Relaxed surfaces of WCo7 (P-6m2)

Miller indices refer to the conventional cell with roughly a = 5.1 Å, c = 4.0 Å. A slab's termination, or an adsorbate's site, needn't be the most stable one. Unless it was free, the lattice is the bulk crystal's, which may come from another functional.

A (0001) slab with O added as an adsorbate (63 Co, 1 O and 9 W atoms, net moment 85.7 μB), relaxed in r2SCAN with the first 36 atoms held:
73
Lattice="0 8.7116 0 -7.5445 4.3558 0 0 0 24.859" pbc="T T F"
Co -1.27 0.733 6.118
Co -2.515 2.889 6.118
Co -6.275 5.089 6.118
Co -3.785 5.089 6.118
Co -1.245 5.089 6.118
Co -5.03 7.245 6.118
Co 0 7.245 6.118
Co -6.3 9.445 6.118
Co -3.76 9.445 6.118
Co -5.03 2.904 6.215
Co 0 2.904 6.215
Co -2.515 7.26 6.215
W 0 0 8.144
Co -3.769 2.176 8.096
Co -1.261 2.176 8.096
Co -5.03 4.36 8.096
W -2.515 4.356 8.144
Co 0 4.36 8.096
Co -6.284 6.532 8.096
Co -3.776 6.532 8.096
Co -1.254 6.532 8.096
W -5.03 8.712 8.144
Co -2.515 8.716 8.096
Co -6.29 10.888 8.096
Co -1.3 0.751 10.168
Co -5.03 2.904 10.168
Co -2.515 2.854 10.168
Co 0 2.904 10.168
Co -6.244 5.106 10.168
Co -3.815 5.106 10.168
Co -1.215 5.106 10.168
Co -5.03 7.21 10.168
Co 0 7.21 10.168
Co -2.515 7.26 10.168
Co -6.33 9.462 10.168
Co -3.729 9.462 10.168
W 0 0 12.115
Co -3.78 2.182 12.181
Co -1.258 2.17 12.202
Co 0 4.347 12.181
Co -5.036 4.36 12.202
W -2.515 4.356 12.161
Co -6.287 6.526 12.202
Co -3.765 6.538 12.181
Co -1.25 6.537 12.202
W -5.03 8.712 12.161
Co -2.508 8.716 12.202
Co -6.294 10.893 12.202
Co -5.007 2.891 14.168
Co -2.505 2.864 14.238
Co 0 2.93 14.168
Co -3.812 5.094 14.238
Co -1.227 5.11 14.238
Co -5.039 7.219 14.238
Co -2.537 7.247 14.168
Co -3.733 9.449 14.238
Co -6.317 9.466 14.238
Co -1.237 0.714 14.285
Co -6.307 5.07 14.285
Co 0 7.283 14.285
Co -3.773 2.178 16.174
Co -1.23 2.151 16.179
Co -5.067 4.346 16.179
W -2.515 4.356 16.191
Co 0 4.355 16.174
Co -6.315 6.506 16.179
Co -3.771 6.534 16.174
Co -1.248 6.571 16.179
W -5.03 8.712 16.191
Co -2.477 8.701 16.179
Co -6.297 10.927 16.179
W 0 0 16.94
O 0 0 18.639

A (0001) slab with O added as an adsorbate (63 Co, 1 O and 9 W atoms, net moment 85.5 μB), relaxed in r2SCAN with the first 36 atoms held:
73
Lattice="0 8.7116 0 -7.5445 4.3558 0 0 0 24.859" pbc="T T F"
Co -1.27 0.733 6.118
Co -2.515 2.889 6.118
Co -6.275 5.089 6.118
Co -3.785 5.089 6.118
Co -1.245 5.089 6.118
Co -5.03 7.245 6.118
Co 0 7.245 6.118
Co -6.3 9.445 6.118
Co -3.76 9.445 6.118
Co -5.03 2.904 6.215
Co 0 2.904 6.215
Co -2.515 7.26 6.215
W 0 0 8.144
Co -3.769 2.176 8.096
Co -1.261 2.176 8.096
Co -5.03 4.36 8.096
W -2.515 4.356 8.144
Co 0 4.36 8.096
Co -6.284 6.532 8.096
Co -3.776 6.532 8.096
Co -1.254 6.532 8.096
W -5.03 8.712 8.144
Co -2.515 8.716 8.096
Co -6.29 10.888 8.096
Co -1.3 0.751 10.168
Co -5.03 2.904 10.168
Co -2.515 2.854 10.168
Co 0 2.904 10.168
Co -6.244 5.106 10.168
Co -3.815 5.106 10.168
Co -1.215 5.106 10.168
Co -5.03 7.21 10.168
Co 0 7.21 10.168
Co -2.515 7.26 10.168
Co -6.33 9.462 10.168
Co -3.729 9.462 10.168
Co -3.768 2.176 12.189
Co -1.254 2.17 12.185
W -2.512 4.348 12.154
W -7.54 4.353 12.175
Co -5.026 4.356 12.173
Co -6.287 6.535 12.176
Co -3.759 6.535 12.178
Co -1.258 6.534 12.176
Co -7.539 8.7 12.178
W -5.022 8.713 12.154
Co -2.506 8.712 12.185
Co -6.285 10.886 12.173
Co -5.038 2.908 14.155
Co -6.247 5.102 14.245
Co -3.797 5.092 14.242
Co -1.221 5.085 14.223
Co -7.543 7.243 14.189
Co -5.014 7.226 14.223
Co -2.5 7.267 14.189
Co -6.308 9.454 14.242
Co -7.542 11.571 14.245
Co -1.264 0.73 14.304
Co -2.495 2.855 14.267
Co -3.72 9.445 14.267
Co -3.814 2.202 16.179
Co -5.002 4.35 16.212
W -2.503 4.357 16.21
Co -6.243 6.541 16.171
Co -3.755 6.526 16.183
Co -1.241 6.492 16.171
Co -7.529 8.701 16.183
W -5.025 8.701 16.21
Co -6.268 10.868 16.212
Co -1.245 2.222 16.323
W -7.465 4.31 16.33
Co -2.547 8.678 16.323
O -1.161 0.67 17.526

A (0001) slab (63 Co and 9 W atoms, net moment 85.4 μB), relaxed in r2SCAN with the first 36 atoms held:
72
Lattice="0 8.7116 0 -7.5445 4.3558 0 0 0 24.859" pbc="T T F"
Co -1.27 0.733 6.118
Co -2.515 2.889 6.118
Co -6.275 5.089 6.118
Co -3.785 5.089 6.118
Co -1.245 5.089 6.118
Co -5.03 7.245 6.118
Co 0 7.245 6.118
Co -6.3 9.445 6.118
Co -3.76 9.445 6.118
Co -5.03 2.904 6.215
Co 0 2.904 6.215
Co -2.515 7.26 6.215
W 0 0 8.144
Co -3.769 2.176 8.096
Co -1.261 2.176 8.096
Co -5.03 4.36 8.096
W -2.515 4.356 8.144
Co 0 4.36 8.096
Co -6.284 6.532 8.096
Co -3.776 6.532 8.096
Co -1.254 6.532 8.096
W -5.03 8.712 8.144
Co -2.515 8.716 8.096
Co -6.29 10.888 8.096
Co -1.3 0.751 10.168
Co -5.03 2.904 10.168
Co -2.515 2.854 10.168
Co 0 2.904 10.168
Co -6.244 5.106 10.168
Co -3.815 5.106 10.168
Co -1.215 5.106 10.168
Co -5.03 7.21 10.168
Co 0 7.21 10.168
Co -2.515 7.26 10.168
Co -6.33 9.462 10.168
Co -3.729 9.462 10.168
W 0 0 12.161
Co -3.773 2.178 12.179
Co -1.257 2.178 12.179
Co -5.03 4.355 12.179
W -2.515 4.356 12.161
Co 0 4.355 12.179
Co -6.288 6.534 12.179
Co -3.771 6.534 12.179
Co -1.258 6.534 12.179
W -5.03 8.712 12.161
Co -2.515 8.711 12.179
Co -6.286 10.89 12.179
Co -5.03 2.904 14.168
Co 0 2.903 14.168
Co -2.514 7.26 14.168
Co -1.286 0.742 14.256
Co -2.515 2.871 14.256
Co -6.259 5.098 14.256
Co -3.801 5.098 14.256
Co -1.229 5.099 14.256
Co -5.03 7.226 14.256
Co 0 7.227 14.256
Co -6.316 9.454 14.256
Co -3.743 9.454 14.256
W 0 0 16.229
Co -3.776 2.18 16.218
Co -1.254 2.179 16.219
Co -5.03 4.352 16.219
W -2.515 4.356 16.228
Co 0 4.352 16.218
Co -6.29 6.535 16.219
Co -3.769 6.536 16.218
Co -1.26 6.536 16.219
W -5.03 8.712 16.228
Co -2.515 8.708 16.219
Co -6.284 10.892 16.219
